Relaxed structures from a DFT study of an O vacancy holding one H in amorphous In-Ga-Zn oxide (In:Ga:Zn = 4:1:1)

They can include metastable forms and reference structures, such as a clean host or a free molecule. Learned potentials proposed many of the starting structures, and made any amorphous part.

A periodic cell (Ga12HIn48O101Zn12, charge -1), relaxed in r2SCAN:
174
Lattice="13.239 0 0 0 13.239 0 0 0 13.239" pbc="T T T"
O 7.154 5.178 0.004
O 10.694 10.999 0.247
O 9.662 7.044 0.288
O 5.992 7.689 0.315
O 4.128 9.857 0.315
O 11.319 4.881 0.548
O 1.615 1.999 0.715
In 0.409 4.052 0.839
O 3.884 0.025 0.905
In 5.527 4.145 0.943
Zn 8.614 1.842 1.049
In 3.899 7.848 1.033
Ga 11.528 6.638 1.142
O 11.71 8.473 1.058
O 6.646 11.036 1.051
O 8.761 13.103 1.088
O 0.256 6.278 1.227
In 13 0.894 1.375
In 7.606 6.711 1.524
In 0.197 9.476 1.535
In 4.644 11.463 1.458
O 6.852 2.543 1.711
O 8.853 4.957 1.938
O 4.303 2.793 2.109
O 3.288 6.075 2.112
O 12.493 2.783 2.216
In 10.756 11.527 2.238
Ga 7.688 12.042 2.192
In 2.775 1.124 2.311
O 1.921 8.618 2.252
In 10.711 4.101 2.465
O 1.168 13.021 2.45
O 11.51 0.109 2.644
O 6.132 5.369 2.668
Ga 5.755 1.592 2.91
O 9.362 2.436 2.856
O 11.168 6.121 2.934
O 8.939 10.876 2.899
O 12.513 10.658 2.971
Zn 3.043 3.906 3.117
O 1.174 4.496 3.062
In 1.309 6.631 3.062
O 4.66 8.376 3.105
In 8.759 8.773 3.136
O 6.555 13.079 3.189
In 7.696 3.952 3.336
O 4.134 11.109 3.404
O 4.323 0.642 3.777
In 4.528 6.325 3.867
In 2.88 9.337 4.018
In 10.76 1.453 4.087
O 2.199 2.208 4.143
O 13.048 7.736 4.213
In 0.245 12.417 4.191
In 0.155 3.087 4.262
Ga 11.332 7.094 4.416
O 6.606 2.372 4.505
O 10.415 8.746 4.521
H 7.573 8.757 4.52
Ga 5.191 12.194 4.5
O 11.209 3.618 4.579
O 4.025 4.42 4.712
O 2.516 7.039 4.815
In 5.824 9.182 4.764
O 12.697 1.182 4.883
O 1.335 10.483 4.863
O 8.17 5.077 5.045
In 12.596 9.659 4.971
O 9.546 0.233 5.214
O 6.491 11.098 5.187
Ga 3.187 0.911 5.256
O 5.477 7.192 5.5
O 12.061 11.614 5.549
Zn 5.377 3.394 5.645
O 1.707 13.094 5.614
In 7.824 1.154 5.782
O 3.95 9.665 5.793
Zn 2.76 3.656 6.133
In 9.89 4.583 6.147
O 10.742 6.571 6.104
O 4.199 12.655 6.068
Zn 2.646 11.232 6.339
O 0.828 3.194 6.388
O 4.024 2.111 6.453
In 6.985 6.112 6.527
Ga 2.136 6.58 6.588
O 9.007 10.603 6.629
In 10.38 12.117 6.649
In 9.745 8.684 6.693
In 0.528 1.058 6.83
O 8.779 2.718 6.812
O 7.831 7.967 6.828
O 0.387 5.96 6.889
O 12.069 8.986 6.963
Zn 7.168 11.101 7.093
O 5.992 4.293 7.207
Zn 4.508 8.327 7.18
O 6.863 13.216 7.178
O 2.987 5.108 7.323
Zn 12.221 7.116 7.399
O 11.372 3.912 7.554
Ga 13.184 4.318 7.622
O 11.975 0.727 7.707
O 2.656 7.927 7.708
In 4.869 0.626 7.757
O 8.646 5.263 7.96
O 5.771 9.762 8.01
O 1.572 11.3 7.955
In 10.408 2.129 8.069
O 5.638 6.907 8.186
O 9.587 0.147 8.284
O 1.983 1.089 8.33
In 13.088 10.306 8.419
O 11.105 11.042 8.481
In 7.443 3.585 8.611
In 4.524 5.201 8.714
In 7.084 8.3 8.858
O 6.197 1.781 9.069
O 9.227 8.4 9.056
O 11.622 6.745 9.212
O 7.674 11.288 9.22
O 4.218 12.602 9.218
In 7.77 0.216 9.318
O 0.445 3.983 9.353
Zn 1.887 2.632 9.504
In 11.419 12.922 9.469
O 8.941 2.449 9.632
In 9.667 6.15 9.551
In 2.04 12.581 9.605
O 0.482 8.726 9.701
In 5.106 10.772 9.685
In 2.485 8.019 9.78
In 9.507 10.33 9.847
O 3.455 3.601 10.091
O 6.1 4.5 10.076
O 13.172 11.906 10.136
O 3.412 6.269 10.237
O 3.302 9.822 10.236
O 11.44 1.61 10.446
Ga 12.265 7.939 10.491
Zn 5.212 2.758 10.562
O 10.598 4.499 10.832
O 6.254 8.228 10.811
O 1.406 1.36 10.954
O 10.338 11.987 11.005
Ga 10.044 2.712 11.105
In 12.7 4.732 11.054
O 8.396 6.109 11.114
O 11.23 9.331 11.136
O 7.663 0.184 11.425
Ga 3.114 4.891 11.442
Ga 12.943 1.512 11.599
In 6.303 6.196 11.582
O 5.622 11.262 11.611
O 2.547 12.2 11.617
O 12.686 6.714 11.765
Zn 5.767 13.154 11.754
O 4.737 1.479 11.873
In 12.274 11.341 12.009
O 8.461 10.012 12.079
In 2.575 10.19 12.177
O 1.485 4.907 12.284
O 12.684 3.109 12.402
In 2.833 0.844 12.463
O 4.577 5.019 12.537
O 2.534 8.004 12.496
In 8.857 12.087 12.493
In 6.37 9.543 12.559
O 12.544 0.125 12.757
O 9.302 2.833 12.757
In 9.303 5.019 12.788
Zn 1.108 6.848 12.802
In 10.12 8.967 12.927
O 0.602 10.351 12.965

A periodic cell (Ga12HIn48O101Zn12, charge -1), relaxed in HSE06:
174
Lattice="13.239 0 0 0 13.239 0 0 0 13.239" pbc="T T T"
O 7.153 5.219 0.04
O 9.644 7.08 0.293
O 4.093 9.885 0.328
O 10.715 10.998 0.25
O 5.993 7.745 0.371
O 11.26 4.896 0.534
O 1.62 1.986 0.732
O 3.83 0.001 0.911
In 0.471 4.023 0.852
Zn 8.611 1.863 1.04
In 5.529 4.179 0.977
O 11.76 8.448 1
O 6.618 11.075 1.009
O 8.74 13.117 1.04
Ga 11.526 6.63 1.141
In 3.908 7.878 1.051
O 0.252 6.213 1.234
In 13 0.901 1.405
In 7.609 6.742 1.541
In 0.194 9.495 1.529
In 4.634 11.466 1.465
O 6.851 2.573 1.729
O 8.849 4.988 1.973
O 4.311 2.796 2.116
O 3.297 6.111 2.123
Ga 7.677 12.058 2.145
O 12.507 2.804 2.212
In 10.759 11.538 2.232
In 2.776 1.122 2.317
O 1.882 8.628 2.29
In 10.712 4.114 2.458
O 1.153 13.045 2.492
O 11.476 0.129 2.624
O 6.128 5.383 2.689
O 9.374 2.456 2.842
O 8.931 10.886 2.842
Ga 5.761 1.603 2.919
O 11.181 6.123 2.929
O 12.498 10.658 2.962
O 1.196 4.495 3.091
In 1.31 6.631 3.057
O 4.634 8.39 3.128
Zn 3.056 3.885 3.16
In 8.728 8.798 3.153
O 6.542 13.078 3.159
In 7.698 3.971 3.342
O 4.135 11.112 3.404
O 4.326 0.649 3.779
In 4.517 6.335 3.88
In 2.862 9.348 4.027
In 10.76 1.468 4.075
O 2.201 2.199 4.149
O 13.041 7.741 4.221
In 0.254 12.424 4.223
In 0.153 3.094 4.259
Ga 11.327 7.102 4.403
O 6.62 2.371 4.512
O 10.398 8.741 4.504
Ga 5.19 12.197 4.493
O 11.209 3.62 4.566
H 7.566 8.806 4.553
O 4.04 4.428 4.733
In 5.798 9.194 4.749
O 2.506 7.023 4.816
O 12.693 1.196 4.875
O 1.322 10.496 4.868
In 12.589 9.665 4.958
O 8.161 5.063 5.066
O 9.562 0.265 5.224
O 6.469 11.093 5.195
Ga 3.186 0.908 5.258
O 5.494 7.203 5.494
O 12.048 11.618 5.53
O 1.697 13.116 5.644
Zn 5.387 3.391 5.66
In 7.845 1.174 5.786
O 3.937 9.662 5.792
In 9.89 4.59 6.145
O 10.738 6.572 6.085
O 4.195 12.656 6.056
Zn 2.771 3.648 6.156
O 0.824 3.211 6.382
Zn 2.636 11.236 6.352
O 4.028 2.095 6.463
In 6.989 6.115 6.536
Ga 2.138 6.563 6.585
O 9.034 10.6 6.579
In 10.38 12.12 6.64
In 9.739 8.682 6.668
In 0.513 1.094 6.83
O 8.788 2.726 6.809
O 0.394 5.968 6.923
O 7.849 7.952 6.853
O 12.05 9 6.944
Zn 7.197 11.089 7.089
O 6.004 4.298 7.218
Zn 4.526 8.313 7.168
O 6.878 13.224 7.151
O 3 5.107 7.334
Zn 12.211 7.127 7.382
O 11.375 3.911 7.531
Ga 13.18 4.322 7.628
In 4.9 0.604 7.736
O 11.983 0.764 7.73
O 2.673 7.91 7.691
O 8.652 5.254 7.968
O 5.771 9.751 8.047
O 1.563 11.278 7.975
In 10.406 2.142 8.056
O 5.652 6.898 8.191
O 9.604 0.162 8.269
O 1.921 1.1 8.355
In 13.072 10.309 8.415
O 11.116 11.065 8.47
In 7.445 3.585 8.615
In 4.529 5.207 8.724
In 7.085 8.296 8.877
O 6.213 1.755 9.053
O 9.204 8.402 9.085
O 11.587 6.778 9.191
O 7.754 11.289 9.164
O 4.178 12.584 9.157
In 7.79 0.194 9.29
O 0.435 3.983 9.357
Zn 1.874 2.635 9.54
In 11.416 12.939 9.469
O 8.957 2.465 9.614
In 9.672 6.129 9.551
In 2.003 12.599 9.594
In 2.446 7.988 9.734
O 0.465 8.714 9.66
In 4.994 10.751 9.659
In 9.536 10.325 9.831
O 3.461 3.598 10.097
O 6.094 4.479 10.068
O 13.155 11.92 10.141
O 3.382 6.264 10.235
O 3.274 9.749 10.263
O 11.433 1.593 10.495
Zn 5.2 2.716 10.543
Ga 12.262 7.928 10.478
O 10.64 4.493 10.802
O 6.302 8.154 10.839
O 1.397 1.359 10.992
O 10.357 11.973 11.002
Ga 10.044 2.737 11.094
In 12.716 4.712 11.07
O 8.415 6.021 11.11
O 11.236 9.317 11.134
O 7.668 0.144 11.382
Ga 3.14 4.885 11.449
O 5.632 11.203 11.54
Ga 12.935 1.515 11.636
In 6.336 6.146 11.573
O 2.556 12.172 11.575
O 12.749 6.694 11.71
Zn 5.78 13.1 11.715
O 4.72 1.407 11.832
In 12.281 11.364 12.016
O 8.471 10.021 12.101
In 2.559 10.169 12.185
O 1.526 4.877 12.311
O 12.706 3.122 12.43
In 2.829 0.801 12.458
O 4.614 4.99 12.529
In 6.387 9.529 12.539
In 8.871 12.085 12.469
O 2.524 8.007 12.582
O 9.276 2.86 12.733
O 12.56 0.129 12.793
In 9.293 5.032 12.814
Zn 1.122 6.81 12.822
In 10.138 8.979 12.923
O 0.602 10.38 12.974

A periodic cell (Ga12HIn48O101Zn12, charge +1), relaxed in r2SCAN:
174
Lattice="13.239 0 0 0 13.239 0 0 0 13.239" pbc="T T T"
O 5.488 7.493 0.08
O 10.552 10.86 0.281
In 5.5 3.669 0.531
O 11.177 4.971 0.525
O 4.137 0.06 0.738
O 1.712 1.983 0.711
O 8.072 8.359 0.712
In 0.596 3.909 0.791
O 3.423 9.995 0.787
O 6.841 12.137 0.825
O 11.553 8.298 0.918
Zn 8.786 1.834 1.042
In 3.565 7.88 1.001
In 4.903 11.352 0.992
O 0.347 6.082 1.172
Ga 11.78 6.545 1.198
In 7.153 6.569 1.196
O 6.777 2.024 1.311
O 9.183 13.177 1.278
In 13.063 0.838 1.359
In 0.026 9.447 1.489
O 8.785 5.19 1.787
O 4.382 2.741 2.11
O 3.102 6.021 2.068
In 2.909 0.968 2.221
O 12.497 2.751 2.152
In 10.684 11.548 2.21
O 1.641 8.439 2.275
In 10.747 4.137 2.44
O 6.055 5.221 2.429
Ga 7.812 12.432 2.37
O 1.255 12.941 2.388
O 11.668 0.034 2.737
O 9.314 2.597 2.835
Ga 5.823 1.668 2.934
O 11.249 6.116 2.973
O 4.386 8.264 3.031
O 12.412 10.591 2.972
Zn 3.058 3.776 3.092
O 1.189 4.397 3.093
In 1.186 6.495 3.136
O 5.189 11.095 3.097
O 8.889 11.157 3.132
In 7.747 4.198 3.318
O 6.966 0.183 3.695
O 4.459 0.545 3.686
In 4.44 6.198 3.678
In 10.805 1.468 4.013
O 2.274 2.087 4.033
In 2.639 9.028 4.101
In 0.217 12.4 4.113
H 6.833 6.951 4.239
In 0.219 2.99 4.251
O 12.995 7.705 4.289
In 5.735 9.35 4.257
O 6.633 2.675 4.364
O 11.268 3.581 4.519
Ga 11.226 7.155 4.457
Ga 5.486 12.258 4.523
O 3.963 4.42 4.701
In 8.426 9.778 4.659
O 6.074 6.935 4.843
O 10.43 8.84 4.769
O 1.333 10.442 4.835
O 12.729 1.153 4.893
O 2.506 6.978 4.883
O 8.387 5.212 5.014
In 12.551 9.66 5.019
Ga 3.263 0.856 5.167
O 9.663 0.418 5.343
O 6.63 11.06 5.417
O 1.754 13.058 5.534
In 7.812 1.245 5.611
Zn 5.372 3.478 5.627
O 4.02 9.622 5.582
O 12.122 11.626 5.587
O 4.273 12.606 5.982
In 10.05 4.54 6.093
Zn 2.775 3.606 6.177
O 10.804 6.528 6.163
Zn 2.603 11.292 6.247
O 4.082 2.08 6.378
O 0.874 3.117 6.388
O 9.083 10.638 6.534
In 7.214 6.162 6.55
Ga 2.157 6.577 6.689
O 7.984 8.113 6.657
In 10.471 12.214 6.7
In 0.527 0.941 6.808
O 8.753 2.83 6.801
O 0.431 5.901 6.936
In 9.975 8.718 7.031
O 6.889 0.144 7.095
O 6.094 4.382 7.133
O 12.173 8.959 7.076
O 3.025 5.087 7.333
Zn 4.384 8.728 7.273
Zn 7.165 11.309 7.289
O 11.405 3.801 7.529
Zn 12.283 7.051 7.465
Ga 13.209 4.24 7.611
In 4.917 0.612 7.725
O 11.937 0.623 7.67
O 5.592 7.069 7.776
O 2.679 7.932 7.817
O 1.578 11.293 7.915
In 10.351 2.054 8.005
O 8.569 5.459 8.236
O 1.943 1.026 8.325
O 5.662 9.892 8.254
O 9.546 0.122 8.384
In 13.113 10.303 8.52
O 11.058 11.014 8.52
In 7.483 3.618 8.578
In 4.635 5.324 8.562
In 7.037 8.362 8.672
O 6.189 1.839 9.085
O 9.155 8.513 9.07
O 11.561 6.837 9.252
O 7.569 11.457 9.279
O 4.267 12.667 9.262
Zn 1.838 2.593 9.448
O 0.422 3.977 9.363
In 7.753 0.365 9.53
In 11.42 12.928 9.522
O 8.903 2.406 9.644
In 2.08 12.523 9.586
In 9.615 6.366 9.821
O 0.511 8.713 9.786
In 2.533 8.057 9.941
In 9.462 10.442 9.943
O 3.451 3.548 9.953
O 6.089 4.585 9.986
In 5.139 10.938 10.031
O 13.169 11.883 10.16
O 3.668 6.294 10.286
O 3.247 9.947 10.279
O 11.488 1.651 10.424
Zn 5.21 2.785 10.491
Ga 12.255 7.979 10.564
O 6.562 7.834 10.66
O 10.457 4.504 10.823
O 1.448 1.446 11.005
In 12.603 4.723 11.033
Ga 10.053 2.682 11.08
O 10.279 12.115 11.087
O 11.199 9.373 11.165
Ga 3.031 4.777 11.274
In 5.735 6.118 11.519
O 7.575 0.255 11.646
Ga 12.965 1.525 11.623
O 2.648 12.299 11.602
O 12.646 6.681 11.781
O 8.476 10.111 11.835
O 9.409 6.871 11.852
In 12.117 11.304 12.033
O 1.439 4.861 12.141
O 5.467 10.672 12.081
O 4.9 2.013 12.231
In 2.458 10.299 12.22
O 2.426 8.023 12.309
In 2.99 0.956 12.381
O 12.638 3.128 12.432
In 6.719 9.052 12.396
O 4.349 4.865 12.543
O 12.539 0.119 12.749
O 9.322 2.824 12.739
Zn 1.104 6.763 12.712
In 8.765 12.084 12.657
In 9.279 4.967 12.817
O 7.076 5.053 12.864
In 9.894 8.778 12.868
Zn 6.189 0.663 12.974
O 0.469 10.347 12.956

A periodic cell (Ga12HIn48O101Zn12, charge +1), relaxed in HSE06:
174
Lattice="13.239 0 0 0 13.239 0 0 0 13.239" pbc="T T T"
O 5.49 7.493 0.077
O 10.557 10.862 0.276
In 5.505 3.647 0.522
O 11.164 4.979 0.534
O 1.709 1.976 0.737
O 8.075 8.34 0.674
O 4.05 0.031 0.763
In 0.606 3.896 0.796
O 3.457 9.994 0.758
O 6.81 12.172 0.813
O 11.567 8.286 0.898
Zn 8.793 1.851 1.036
In 3.578 7.897 1.012
In 4.894 11.372 1.001
O 0.336 6.065 1.191
Ga 11.775 6.54 1.222
In 7.152 6.567 1.178
O 9.167 13.181 1.236
O 6.775 2.034 1.296
In 13.067 0.839 1.381
In 0.02 9.441 1.498
O 8.774 5.19 1.782
O 4.391 2.747 2.106
O 3.114 6.056 2.083
In 2.9 0.971 2.244
O 12.51 2.758 2.151
In 10.685 11.56 2.193
O 1.64 8.458 2.291
Ga 7.806 12.45 2.345
In 10.748 4.135 2.431
O 6.066 5.247 2.43
O 1.24 12.962 2.428
O 11.647 0.046 2.726
O 9.327 2.61 2.829
Ga 5.829 1.683 2.929
O 11.21 6.114 2.974
O 12.398 10.593 2.958
Zn 3.072 3.776 3.111
O 1.203 4.405 3.105
In 1.206 6.503 3.132
O 4.385 8.275 3.054
O 5.185 11.124 3.094
O 8.895 11.189 3.106
In 7.745 4.238 3.325
O 6.972 0.208 3.669
O 4.465 0.571 3.699
In 4.459 6.21 3.679
In 10.815 1.475 4.004
O 2.281 2.092 4.045
In 2.642 9.018 4.129
In 0.217 12.4 4.133
In 0.23 2.995 4.24
In 5.747 9.389 4.246
H 6.808 7.036 4.296
O 12.98 7.709 4.262
O 6.644 2.697 4.351
O 11.284 3.574 4.497
Ga 11.219 7.154 4.453
Ga 5.485 12.282 4.524
In 8.418 9.766 4.589
O 3.975 4.436 4.705
O 10.419 8.828 4.762
O 1.323 10.431 4.838
O 12.735 1.166 4.878
O 6.063 6.876 4.887
O 2.485 6.981 4.897
O 8.398 5.19 5.035
In 12.535 9.659 5.001
Ga 3.26 0.86 5.181
O 9.678 0.457 5.35
O 6.617 11.107 5.417
In 7.827 1.275 5.583
Zn 5.375 3.482 5.634
O 4.031 9.617 5.586
O 12.105 11.624 5.56
O 1.739 13.074 5.554
O 4.256 12.617 5.979
In 10.079 4.519 6.054
O 10.815 6.497 6.14
Zn 2.782 3.611 6.187
Zn 2.582 11.298 6.255
O 4.081 2.077 6.395
O 0.871 3.132 6.383
O 9.096 10.643 6.468
In 7.229 6.145 6.572
Ga 2.161 6.573 6.706
O 7.993 8.076 6.713
In 10.47 12.218 6.684
In 0.51 0.972 6.802
O 8.761 2.845 6.79
O 6.894 0.191 7.049
O 0.439 5.91 6.985
In 9.951 8.747 7.019
O 6.104 4.373 7.147
O 12.142 8.968 7.058
O 3.043 5.089 7.34
Zn 4.408 8.716 7.276
Zn 7.212 11.335 7.257
Zn 12.26 7.057 7.447
O 11.407 3.785 7.503
Ga 13.204 4.242 7.618
In 4.946 0.595 7.711
O 11.93 0.633 7.661
O 5.607 7.057 7.799
O 2.702 7.914 7.835
O 1.566 11.265 7.932
In 10.34 2.054 7.976
O 8.524 5.466 8.304
O 5.661 9.861 8.319
O 9.56 0.134 8.37
O 1.864 1.02 8.356
In 13.096 10.295 8.518
O 11.062 11.03 8.502
In 7.475 3.615 8.594
In 4.642 5.338 8.57
In 7.046 8.346 8.692
O 6.202 1.81 9.096
O 9.156 8.544 9.073
O 11.528 6.868 9.233
O 7.634 11.479 9.221
O 4.246 12.643 9.215
O 0.396 3.965 9.371
In 7.778 0.36 9.519
Zn 1.81 2.579 9.492
In 11.424 12.934 9.508
O 8.916 2.412 9.623
In 2.057 12.52 9.573
In 9.616 6.372 9.826
O 0.501 8.702 9.762
In 2.515 8.039 9.944
In 9.466 10.454 9.932
O 3.429 3.523 9.982
O 6.058 4.563 9.989
In 5.064 10.92 10.034
O 13.153 11.88 10.16
O 3.65 6.283 10.297
O 3.219 9.908 10.313
O 11.484 1.628 10.455
Zn 5.187 2.758 10.485
Ga 12.252 7.969 10.551
O 6.594 7.79 10.674
O 10.474 4.501 10.819
In 12.606 4.7 11.047
O 1.437 1.435 11.053
Ga 10.054 2.689 11.065
O 10.303 12.1 11.075
O 11.215 9.363 11.174
Ga 3.038 4.765 11.288
In 5.743 6.098 11.526
O 7.627 0.247 11.623
O 2.66 12.279 11.569
Ga 12.951 1.512 11.654
O 12.683 6.657 11.733
O 8.488 10.114 11.829
O 9.437 6.858 11.85
O 5.5 10.668 12.049
In 12.122 11.299 12.03
O 4.897 1.962 12.232
O 1.458 4.838 12.174
In 2.437 10.29 12.232
O 2.412 8.02 12.344
In 2.977 0.921 12.398
O 12.646 3.127 12.446
In 6.726 9.043 12.373
O 4.373 4.837 12.537
In 8.793 12.078 12.636
O 9.316 2.839 12.719
Zn 1.103 6.738 12.726
O 12.545 0.109 12.783
In 9.283 4.968 12.816
Zn 6.24 0.665 12.939
O 7.082 5.048 12.863
In 9.9 8.776 12.854
O 0.465 10.36 12.979

A periodic cell (Ga12HIn48O101Zn12, charge +1), relaxed in r2SCAN:
174
Lattice="13.239 0 0 0 13.239 0 0 0 13.239" pbc="T T T"
O 5.718 7.625 0.187
O 10.614 10.9 0.241
O 3.996 9.862 0.338
O 11.204 4.997 0.557
O 1.631 1.993 0.725
In 5.536 3.906 0.811
In 0.573 3.95 0.823
O 11.58 8.322 0.917
O 3.874 13.222 0.888
In 3.697 7.864 1.025
O 6.653 11.019 1.032
Zn 8.633 1.796 1.062
O 8.421 8.333 1.081
O 8.762 13.091 1.087
O 0.368 6.166 1.225
Ga 11.788 6.569 1.257
In 12.966 0.883 1.374
In 7.23 6.602 1.35
In 0.056 9.424 1.516
In 4.64 11.424 1.455
O 6.876 2.511 1.702
O 8.783 5.151 1.848
H 8.369 8.999 1.785
O 4.316 2.714 2.121
O 3.202 6.048 2.114
O 12.49 2.812 2.175
O 1.807 8.579 2.227
In 10.723 11.504 2.201
Ga 7.666 12.058 2.179
In 2.779 1.055 2.317
O 1.141 12.993 2.423
In 10.714 4.14 2.471
O 6.054 5.272 2.525
O 11.462 0.108 2.618
O 9.357 2.537 2.825
Ga 5.763 1.584 2.953
O 11.2 6.122 2.988
O 4.52 8.32 3.016
O 12.454 10.617 2.97
O 8.917 10.97 2.982
Zn 3.054 3.834 3.128
O 1.192 4.461 3.105
In 1.297 6.589 3.143
O 6.594 13.092 3.24
In 7.706 4.012 3.302
O 4.306 11.009 3.439
O 4.336 0.586 3.784
In 4.476 6.276 3.823
In 2.815 9.296 4.008
In 10.754 1.464 4.056
O 2.208 2.157 4.127
O 13 7.756 4.167
In 0.241 12.399 4.175
In 0.165 3.058 4.259
O 6.626 2.435 4.495
Ga 11.26 7.16 4.454
Ga 5.265 12.186 4.533
O 11.226 3.598 4.566
In 5.762 9.143 4.555
In 8.467 9.704 4.602
O 4.011 4.402 4.717
O 10.473 8.843 4.76
O 12.698 1.16 4.857
O 2.52 7.061 4.871
O 1.336 10.48 4.861
O 8.274 5.085 5.028
In 12.593 9.658 5.026
O 5.709 7.126 5.22
O 9.547 0.309 5.251
Ga 3.213 0.892 5.257
O 6.581 11.057 5.255
O 12.087 11.624 5.563
O 1.731 13.07 5.599
Zn 5.395 3.439 5.667
O 3.976 9.611 5.745
In 7.845 1.265 5.826
In 9.981 4.583 6.142
O 4.24 12.625 6.087
Zn 2.766 3.646 6.156
O 10.799 6.554 6.159
Zn 2.639 11.251 6.329
O 4.05 2.112 6.439
O 0.847 3.167 6.388
In 7.101 6.202 6.465
O 9.071 10.607 6.457
Ga 2.174 6.591 6.654
O 7.969 8.106 6.702
In 10.438 12.198 6.667
In 0.525 1.027 6.802
O 8.807 2.823 6.882
O 0.438 5.931 6.902
In 9.967 8.682 7.005
O 12.186 8.944 7.077
O 6.881 0.048 7.183
O 6.085 4.374 7.175
Zn 4.462 8.483 7.242
Zn 7.178 11.194 7.18
O 3.027 5.1 7.346
Zn 12.283 7.045 7.484
O 11.407 3.897 7.566
Ga 13.219 4.292 7.626
O 11.972 0.693 7.687
In 4.886 0.661 7.764
O 2.695 7.88 7.849
O 5.649 7.01 8.019
O 1.595 11.291 7.969
In 10.437 2.142 8.118
O 5.751 9.844 8.068
O 8.618 5.457 8.224
O 9.599 0.172 8.29
O 1.947 1.095 8.324
In 13.128 10.289 8.517
O 11.073 11.012 8.469
In 7.495 3.667 8.627
In 4.62 5.254 8.637
In 7.079 8.352 8.78
O 6.203 1.858 9.056
O 9.213 8.443 9.091
O 7.73 11.349 9.142
In 7.784 0.297 9.336
O 11.626 6.768 9.289
O 4.219 12.694 9.266
O 0.431 4.008 9.381
Zn 1.859 2.634 9.488
In 11.436 12.92 9.473
In 2.023 12.61 9.592
O 8.902 2.412 9.656
In 5.058 10.854 9.729
In 9.657 6.329 9.836
O 0.55 8.718 9.81
In 2.551 7.979 9.943
In 9.495 10.388 9.917
O 3.472 3.592 9.995
O 6.13 4.59 10.083
O 13.163 11.885 10.146
O 3.332 9.826 10.284
O 11.435 1.655 10.424
O 3.726 6.284 10.383
Zn 5.221 2.768 10.529
Ga 12.302 7.96 10.565
O 6.406 8.134 10.792
O 10.431 4.499 10.879
O 1.395 1.415 10.981
In 12.593 4.739 11.039
O 10.347 12.056 11.027
Ga 9.989 2.669 11.128
O 11.244 9.371 11.131
O 7.656 0.194 11.436
Ga 3.095 4.785 11.372
Ga 12.923 1.549 11.614
In 5.835 6.247 11.566
O 2.53 12.236 11.595
O 5.635 11.262 11.653
O 12.681 6.681 11.803
Zn 5.773 13.176 11.81
O 4.776 1.551 11.939
O 9.408 6.898 11.887
O 8.44 10.062 11.913
In 12.206 11.318 12.03
O 1.493 4.862 12.223
In 2.498 10.243 12.177
O 12.633 3.154 12.429
O 2.475 7.996 12.36
In 2.852 0.861 12.451
In 6.419 9.511 12.54
In 8.846 12.079 12.5
O 4.48 4.837 12.575
O 12.517 0.14 12.744
O 9.299 2.812 12.799
Zn 1.127 6.773 12.753
In 9.962 8.796 12.805
In 9.295 4.973 12.873
O 7.132 5.198 12.942
O 0.538 10.334 12.986
